Relaxed structures: P21/m MoTe2(001) on Pnma MoGe2(001)

2 cells of MoTe2(001) on 2 of MoGe2(001), with [1-10] along [010]; the film is strained by +3.9% and −4.9% in the plane and +1.1% along its normal. The learned potential PET-MAD placed the film on the substrate, for up to three pairs of terminations. DFT then relaxed up to 6 Å on each side of the interface, with the rest of the substrate held and the rest of the film rigid, and the same atoms of each slab alone.

The interface (24 Ge, 20 Mo and 16 Te atoms), relaxed in r2SCAN+rVV10:
60
Lattice="-6.9025 0 0 -3.4513 -6.3339 0 0 0 40.32" pbc="T T F"
Ge -6.032 -0.869 7.292
Ge -2.581 -0.869 7.292
Ge -7.757 -5.485 8.046
Ge -4.306 -5.485 8.046
Ge -6.039 -3.46 9.082
Ge -2.587 -3.46 9.082
Mo -4.312 -1.532 9.303
Mo -0.861 -1.532 9.303
Mo -7.764 -4.739 10.593
Mo -4.312 -4.739 10.593
Ge -6.037 -0.405 10.924
Ge -2.585 -0.405 10.924
Ge -7.764 -2.296 11.741
Ge -4.312 -2.296 11.741
Ge -6.038 -4.021 12.435
Ge -2.587 -4.021 12.435
Ge -7.765 -5.933 13.217
Ge -4.314 -5.933 13.217
Mo -6.04 -1.582 13.558
Mo -2.588 -1.582 13.558
Mo -6.04 -4.742 14.873
Mo -2.589 -4.742 14.872
Ge -7.765 -2.759 15.3
Ge -4.313 -2.759 15.3
Ge -6.04 -0.847 16.034
Ge -2.588 -0.847 16.035
Ge -7.767 -5.419 16.677
Ge -4.313 -5.419 16.678
Ge -6.039 -3.545 17.701
Ge -2.588 -3.542 17.708
Mo -4.315 -1.523 17.871
Mo -0.862 -1.524 17.87
Mo -7.763 -4.91 19.105
Mo -4.314 -4.909 19.108
Ge -6.041 -0.42 19.489
Ge -2.587 -0.421 19.487
Te -7.762 -4.09 21.633
Te -4.314 -4.092 21.639
Te -6.041 -1.01 22.279
Te -2.583 -1.009 22.271
Mo -6.045 -3.451 23.605
Mo -2.584 -3.447 23.595
Mo -7.753 -5.765 23.76
Mo -4.314 -5.761 23.775
Te -7.764 -1.902 25.19
Te -4.308 -1.899 25.18
Te -9.474 -5.101 25.716
Te -6.046 -5.125 25.735
Te -4.263 -4.001 28.954
Te -5.989 -0.834 28.954
Te -7.737 -4.024 29.512
Te -2.56 -0.857 29.512
Mo -9.78 -5.309 30.906
Mo -4.603 -2.143 30.906
Mo -5.594 -4.919 31.106
Mo -7.32 -1.752 31.106
Te -7.637 -6.212 32.524
Te -2.461 -3.045 32.524
Te -4.205 -6.223 33.06
Te -5.93 -3.057 33.06

The strained slab of P21/m MoTe2(001) alone (8 Mo and 16 Te atoms), relaxed in r2SCAN+rVV10:
24
Lattice="-6.9025 0 0 -3.4513 -6.3339 0 0 0 25.6" pbc="T T F"
Te -7.73 -4.135 7.114
Te -4.285 -4.143 7.117
Te -6.012 -1.038 7.694
Te -2.552 -1.031 7.684
Mo -6.006 -3.502 9.081
Mo -2.558 -3.495 9.065
Mo -7.735 -5.798 9.249
Mo -4.288 -5.791 9.269
Te -7.738 -1.929 10.656
Te -4.283 -1.923 10.65
Te -6.027 -5.174 11.22
Te -9.448 -5.13 11.201
Te -4.306 -3.982 14.336
Te -6.032 -0.815 14.336
Te -7.78 -4.005 14.895
Te -2.603 -0.838 14.895
Mo -2.92 -5.291 16.289
Mo -4.646 -2.124 16.289
Mo -5.637 -4.901 16.488
Mo -7.363 -1.734 16.488
Te -7.68 -6.193 17.907
Te -2.503 -3.026 17.907
Te -4.247 -6.205 18.443
Te -5.973 -3.038 18.443

The interface (24 Ge, 20 Mo and 16 Te atoms), relaxed in r2SCAN+rVV10:
60
Lattice="-6.9025 0 0 -3.4513 -6.3339 0 0 0 40.32" pbc="T T F"
Ge -6.032 -0.869 7.295
Ge -2.581 -0.869 7.295
Ge -7.757 -5.485 8.048
Ge -4.306 -5.485 8.048
Ge -6.039 -3.46 9.084
Ge -2.587 -3.46 9.084
Mo -4.312 -1.532 9.306
Mo -0.861 -1.532 9.306
Mo -7.764 -4.739 10.595
Mo -4.312 -4.739 10.595
Ge -6.037 -0.405 10.927
Ge -2.585 -0.405 10.927
Ge -7.764 -2.296 11.744
Ge -4.312 -2.296 11.744
Ge -6.038 -4.021 12.437
Ge -2.587 -4.021 12.437
Ge -7.765 -5.933 13.219
Ge -4.314 -5.933 13.219
Mo -6.04 -1.582 13.56
Mo -2.588 -1.582 13.56
Mo -6.04 -4.743 14.878
Mo -2.589 -4.743 14.878
Ge -7.765 -2.758 15.296
Ge -4.314 -2.758 15.296
Ge -6.04 -0.85 16.032
Ge -2.588 -0.85 16.032
Ge -7.765 -5.427 16.678
Ge -4.315 -5.427 16.679
Ge -2.588 -3.55 17.699
Ge -6.039 -3.55 17.698
Mo -4.314 -1.53 17.864
Mo -0.863 -1.53 17.864
Mo -7.763 -4.906 19.106
Mo -4.313 -4.906 19.107
Ge -6.04 -0.417 19.47
Ge -2.588 -0.419 19.473
Te -7.763 -4.065 21.647
Te -4.314 -4.065 21.649
Te -6.037 -0.826 22.291
Te -2.588 -0.83 22.297
Mo -6.039 -4.741 23.625
Mo -2.586 -4.738 23.622
Mo -7.751 -2.412 23.773
Mo -4.327 -2.415 23.781
Te -7.766 -6.286 25.201
Te -4.31 -6.285 25.206
Te -6.046 -3.086 25.75
Te -2.579 -3.062 25.725
Te -9.396 -5.1 28.976
Te -4.219 -1.933 28.976
Te -5.929 -5.084 29.534
Te -7.655 -1.917 29.534
Mo -3.882 -3.799 30.925
Mo -5.607 -0.632 30.925
Mo -8.063 -4.191 31.132
Mo -2.886 -1.024 31.132
Te -4.296 -6.072 32.542
Te -6.022 -2.905 32.542
Te -7.733 -6.052 33.088
Te -2.556 -2.885 33.088

The strained slab of P21/m MoTe2(001) alone (8 Mo and 16 Te atoms), relaxed in r2SCAN+rVV10:
24
Lattice="-6.9025 0 0 -3.4513 -6.3339 0 0 0 25.6" pbc="T T F"
Te -7.783 -4.168 7
Te -4.333 -4.167 7.003
Te -6.058 -0.94 7.573
Te -2.609 -0.943 7.574
Mo -9.509 -4.809 8.962
Mo -6.059 -4.811 8.962
Mo -7.778 -2.516 9.142
Mo -4.338 -2.519 9.15
Te -4.333 -0.052 10.54
Te -0.879 -0.051 10.545
Te -6.065 -3.173 11.109
Te -2.599 -3.149 11.094
Te -9.454 -5.189 14.331
Te -4.277 -2.022 14.331
Te -5.988 -5.172 14.89
Te -7.714 -2.005 14.89
Mo -3.94 -3.887 16.281
Mo -5.666 -0.72 16.281
Mo -8.121 -4.279 16.488
Mo -2.945 -1.112 16.488
Te -4.354 -6.16 17.897
Te -6.08 -2.993 17.897
Te -7.791 -6.141 18.443
Te -2.614 -2.974 18.443

The interface (24 Ge, 20 Mo and 16 Te atoms), relaxed in r2SCAN+rVV10:
60
Lattice="-6.9025 0 0 -3.4513 -6.3339 0 0 0 38.4" pbc="T T F"
Ge -6.037 -3.548 6.572
Ge -2.586 -3.548 6.572
Mo -7.764 -1.767 6.743
Mo -4.313 -1.767 6.743
Ge -6.037 -0.307 7.932
Ge -2.585 -0.307 7.932
Mo -7.766 -4.695 8.096
Mo -4.314 -4.695 8.096
Ge -7.764 -2.175 9.198
Ge -4.313 -2.175 9.198
Ge -6.039 -3.962 9.918
Ge -2.588 -3.962 9.918
Ge -7.766 -5.901 10.637
Ge -4.314 -5.901 10.637
Mo -6.04 -1.575 11.082
Mo -2.589 -1.575 11.082
Mo -6.04 -4.749 12.393
Mo -2.588 -4.749 12.393
Ge -7.765 -2.766 12.734
Ge -4.314 -2.766 12.734
Ge -6.039 -0.867 13.529
Ge -2.588 -0.866 13.527
Ge -7.766 -5.491 14.186
Ge -4.313 -5.491 14.186
Ge -6.039 -3.581 14.943
Ge -2.588 -3.575 14.937
Mo -7.764 -1.619 15.377
Mo -4.313 -1.619 15.377
Mo -7.768 -4.661 16.628
Mo -4.307 -4.662 16.628
Ge -6.04 -0.266 16.81
Ge -2.589 -0.281 16.776
Ge -7.692 -2.332 17.912
Ge -4.389 -2.332 17.914
Ge -6.039 -4.383 18.525
Ge -2.588 -4.073 18.537
Te -4.265 -0.508 20.523
Te -0.894 -0.512 20.52
Te -6.033 -3.65 21.152
Te -2.578 -3.772 21.258
Mo -6.033 -1.151 22.432
Mo -2.58 -1.248 22.492
Mo -7.567 -5.261 22.684
Mo -4.491 -5.26 22.672
Te -7.708 -2.784 24.046
Te -4.351 -2.787 24.042
Te -9.488 -5.827 24.53
Te -6.014 -6.044 24.714
Te -6.164 -3.924 27.846
Te -4.439 -0.757 27.846
Te -2.736 -3.901 28.404
Te -1.01 -0.734 28.404
Mo -6.504 -5.782 29.799
Mo -4.778 -2.615 29.799
Mo -9.221 -6.172 29.998
Mo -7.495 -3.005 29.998
Te -4.361 -4.88 31.416
Te -2.636 -1.713 31.416
Te -7.831 -4.868 31.952
Te -6.106 -1.701 31.952
